Relaxed surfaces of IrNi3As3Se5 (P1)

Miller indices refer to the conventional cell with roughly a = 5.9 Å, b = 5.9 Å, c = 5.9 Å, alpha = 90.1°, beta = 90.0°, gamma = 90.0°. A slab's termination, or an adsorbate's site, needn't be the most stable one. Unless it was free, the lattice is the bulk crystal's, which may come from another functional.

A (100) slab (6 As, 2 Ir, 6 Ni and 10 Se atoms), relaxed in RPBE with the first 12 atoms held:
24
Lattice="6.0027 0 0 -0.0308 6.0053 0 0 0 24.7039" pbc="T T F"
Se 0.897 3.675 5.897
Se 3.837 5.185 5.889
Ni 3.093 3.005 6.751
Ir 0.069 5.934 6.754
As 2.392 0.687 7.236
As 5.358 2.25 7.226
As 2.244 3.727 8.856
Se 5.241 5.269 8.901
Ni -0.004 3.013 9.578
Ni 2.954 5.994 9.585
Se 0.724 0.76 10.324
Se 3.674 2.295 10.314
Se 0.739 3.721 11.867
Se 3.677 5.304 11.874
Ir 0.033 0.073 12.622
Ni 3.011 3.009 12.598
As 2.308 0.791 13.297
As 5.258 2.327 13.289
As 2.458 3.778 14.923
Se 5.434 5.344 15.007
Ni 3.17 0.128 15.403
Ni 0.186 3.015 15.387
Se 1.143 1.027 16.299
Se 3.965 2.314 16.287

A (100) slab with H added as an adsorbate (6 As, 1 H, 2 Ir, 6 Ni and 10 Se atoms), relaxed in RPBE with the first 12 atoms held:
25
Lattice="6.0027 0 0 -0.0308 6.0053 0 0 0 24.7039" pbc="T T F"
Se 1.127 0.999 5.881
Se 3.953 2.29 5.885
Ni 3.162 0.101 6.767
Ni 0.18 2.993 6.788
Se 5.424 5.326 7.19
As 2.45 3.751 7.254
As 2.292 0.756 8.86
As 5.253 2.319 8.877
Ir 0.018 0.06 9.587
Ni 3 2.993 9.581
Se 0.721 3.714 10.324
Se 3.655 5.291 10.318
Se 0.696 0.729 11.886
Se 3.651 2.295 11.892
Ni 5.973 3.006 12.623
Ni 2.964 5.995 12.621
As 2.21 3.749 13.318
Se 5.245 5.236 13.266
As 2.402 0.721 14.955
As 5.36 2.294 14.995
Ni 3.088 3.069 15.428
Ir 0.118 0.006 15.526
Se 0.9 3.723 16.286
Se 3.815 5.254 16.349
H 0.483 0.501 17.004

A (100) slab with S added as an adsorbate (6 As, 2 Ir, 6 Ni, 1 S and 10 Se atoms), relaxed in RPBE with the first 12 atoms held:
25
Lattice="6.0027 0 0 -0.0308 6.0053 0 0 0 24.7039" pbc="T T F"
Se 1.127 0.999 5.881
Se 3.953 2.29 5.885
Ni 3.162 0.101 6.767
Ni 0.18 2.993 6.788
Se 5.424 5.326 7.19
As 2.45 3.751 7.254
As 2.292 0.756 8.86
As 5.253 2.319 8.877
Ir 0.018 0.06 9.587
Ni 3 2.993 9.581
Se 0.721 3.714 10.324
Se 3.655 5.291 10.318
Se 0.666 0.754 11.922
Se 3.593 2.319 11.96
Ni 2.89 5.973 12.485
Ni 5.895 3.081 12.651
As 2.126 3.836 13.324
Se 5.123 5.33 13.347
As 5.149 2.446 14.971
Ir 5.84 0.125 15.541
Ni 2.91 3.298 15.519
As 2.114 1.062 15.85
Se 0.676 3.873 16.345
Se 3.701 5.305 16.549
S 0.767 0.957 17.627

A (100) slab with S added as an adsorbate (6 As, 2 Ir, 6 Ni, 1 S and 10 Se atoms), relaxed in RPBE with the first 12 atoms held:
25
Lattice="6.0027 0 0 -0.0308 6.0053 0 0 0 24.7039" pbc="T T F"
Se 1.127 0.999 5.881
Se 3.953 2.29 5.885
Ni 3.162 0.101 6.767
Ni 0.18 2.993 6.788
Se 5.424 5.326 7.19
As 2.45 3.751 7.254
As 2.292 0.756 8.86
As 5.253 2.319 8.877
Ir 0.018 0.06 9.587
Ni 3 2.993 9.581
Se 0.721 3.714 10.324
Se 3.655 5.291 10.318
Se 0.69 0.738 11.874
Se 3.636 2.307 11.897
Ni -0.007 3.041 12.6
Ni 2.928 6 12.6
As 2.209 3.772 13.332
Se 5.233 5.263 13.312
As 5.274 2.378 14.847
As 2.299 0.686 14.881
Ni 3.012 2.987 15.438
Ir 5.949 0.132 15.511
Se 3.655 5.198 16.319
Se 0.915 3.27 16.594
S 0.3 1.24 17.515
